Relaxed structures: Ni(111) on NbN(110) (rock salt structure)

The metal film is strained to fit the substrate, and the learned potential PET-MAD placed it. DFT then relaxed the substrate's upper half and the film's two nearest planes, with the rest of the film rigid.

The substrate's slab alone (18 N and 18 Nb atoms), relaxed in r2SCAN+rVV10:
36
Lattice="0 4.4031 0 -9.3404 0 0 0 0 26.8596" pbc="T T F"
N -6.227 2.194 5.5
N -3.114 2.194 5.5
N 0 2.194 5.5
Nb -6.227 0.022 5.72
Nb -3.114 0.022 5.72
Nb 0 0.022 5.72
Nb -7.784 1.99 6.86
Nb -4.67 1.99 6.86
Nb -1.557 1.99 6.86
N -7.784 4.137 7.06
N -4.67 4.137 7.06
N -1.557 4.137 7.06
Nb -6.227 0 8.599
Nb -3.113 0 8.599
Nb 0 0 8.599
N -6.227 2.201 8.599
N -3.113 2.201 8.599
N 0 2.201 8.599
Nb -7.784 2.011 10.073
Nb -4.67 2.011 10.073
Nb -1.557 2.011 10.073
N -7.784 4.217 10.176
N -4.67 4.217 10.176
N -1.557 4.217 10.176
N -6.227 1.878 11.66
N -3.113 1.878 11.66
N 0 1.878 11.66
Nb -6.226 4.12 11.928
Nb -3.113 4.12 11.928
Nb 0.001 4.12 11.928
Nb -7.783 2.132 13.028
Nb -4.67 2.132 13.028
Nb -1.556 2.132 13.028
N -7.783 4.327 13.281
N -4.67 4.327 13.281
N -1.556 4.327 13.281

The strained film alone (32 Ni atoms), relaxed in r2SCAN+rVV10:
32
Lattice="0 4.4031 0 -9.3404 0 0 0 0 26.8596" pbc="T T F"
Ni -8.165 1.711 15.495
Ni -5.83 1.711 15.495
Ni -3.495 1.711 15.495
Ni -1.16 1.711 15.495
Ni -9.333 3.913 15.495
Ni -6.998 3.913 15.495
Ni -4.663 3.913 15.495
Ni -2.328 3.913 15.495
Ni -9.333 0.917 17.481
Ni -6.998 0.917 17.481
Ni -4.663 0.917 17.481
Ni -2.328 0.917 17.481
Ni -8.165 3.118 17.481
Ni -5.83 3.118 17.481
Ni -3.495 3.118 17.481
Ni -1.16 3.118 17.481
Ni -8.166 0.125 19.476
Ni -5.831 0.125 19.476
Ni -3.496 0.125 19.476
Ni -1.161 0.125 19.476
Ni -9.334 2.326 19.476
Ni -6.999 2.326 19.476
Ni -4.663 2.326 19.476
Ni -2.328 2.326 19.476
Ni -8.166 1.592 21.477
Ni -5.831 1.592 21.477
Ni -3.496 1.592 21.477
Ni -1.161 1.592 21.477
Ni -9.334 3.794 21.477
Ni -6.999 3.794 21.477
Ni -4.663 3.794 21.477
Ni -2.328 3.794 21.477
